Relaxed structures: Ge0.9375Sn0.0625/Si on Si0.78125Ge0.21875(001)

Each layer is strained to the substrate's lattice, and an alloy is one quasirandom cell.

A superlattice of the two layers (Ge46Si48Sn2), relaxed in r2SCAN:
96
Lattice="7.7499 0 0 0 7.7499 0 0 0 33.8193" pbc="T T T"
Ge 3.886 3.88 0.721
Ge 7.737 3.876 0.73
Ge 3.875 7.744 0.743
Ge -0.001 7.748 0.752
Ge 1.941 3.879 2.152
Ge 5.807 3.88 2.202
Ge 1.941 7.743 2.207
Ge 5.808 7.744 2.209
Ge 5.799 1.94 3.65
Ge 1.951 1.965 3.613
Ge 1.935 5.781 3.635
Ge 5.811 5.81 3.672
Ge 0.018 1.96 5.052
Ge 3.857 1.959 5.106
Ge 0.015 5.787 5.11
Ge 3.855 5.788 5.111
Ge 0.075 0.028 6.476
Ge 3.788 0 6.516
Ge 7.748 3.841 6.573
Ge 3.876 3.871 6.611
Ge 1.912 0.03 8.029
Ge 1.919 3.854 8.048
Sn 5.824 0.019 8.056
Ge 5.831 3.838 8.063
Ge 1.859 5.821 9.447
Ge 1.936 1.94 9.55
Ge 5.91 5.714 9.55
Ge 5.804 2.017 9.653
Ge 0.037 5.794 11.036
Sn 3.856 5.801 11.045
Ge 0.021 1.956 11.051
Ge 3.846 1.963 11.071
Ge 0.035 3.877 12.527
Ge 0.004 7.749 12.488
Ge 3.875 0.088 12.584
Ge 3.846 3.8 12.624
Ge 1.916 0.018 13.994
Ge 5.838 0.02 13.989
Ge 1.915 3.857 14.048
Ge 5.838 3.86 13.989
Ge 1.936 5.825 15.448
Ge 5.815 5.814 15.426
Ge 1.91 1.924 15.485
Ge 5.844 1.94 15.463
Ge 3.882 1.934 16.897
Ge 3.881 5.817 16.895
Ge 7.745 5.818 16.902
Ge 7.746 1.934 16.952
Si 3.881 0 18.3
Si -0.001 3.887 18.314
Si 3.877 3.876 18.293
Si 7.745 7.739 18.322
Si 1.943 3.88 19.649
Si 5.808 3.88 19.652
Si 1.943 7.746 19.651
Si 5.808 7.746 19.661
Si 1.939 1.939 20.999
Si 5.811 1.94 21.003
Si 1.943 5.813 21.007
Si 5.808 5.811 21.011
Si 0.001 1.939 22.352
Si 3.874 1.939 22.355
Si 0.001 5.812 22.354
Si 3.874 5.812 22.364
Si 0.001 0.001 23.705
Si 3.875 0.002 23.709
Si 0.001 3.875 23.705
Si 3.874 3.873 23.71
Si 1.937 0.001 25.059
Si 5.813 0.001 25.058
Si 1.937 3.874 25.058
Si 5.813 3.874 25.058
Si 1.937 1.938 26.409
Si 5.813 1.938 26.41
Si 1.937 5.812 26.408
Si 5.813 5.812 26.409
Si 0.001 1.938 27.761
Si 3.874 1.938 27.76
Si 0.001 5.812 27.76
Si 3.874 5.812 27.76
Si 0.001 0 29.109
Si 3.873 0 29.109
Si 0 3.875 29.113
Si 3.874 3.874 29.114
Si 1.936 0.001 30.463
Si 5.813 0.001 30.455
Si 1.937 3.874 30.467
Si 5.813 3.874 30.464
Si 1.936 1.936 31.82
Si 5.812 1.932 31.813
Si 1.935 5.814 31.816
Si 5.814 5.818 31.808
Si 3.878 1.932 33.162
Si 7.745 1.932 33.164
Si 3.879 5.818 33.153
Si 7.745 5.817 33.161
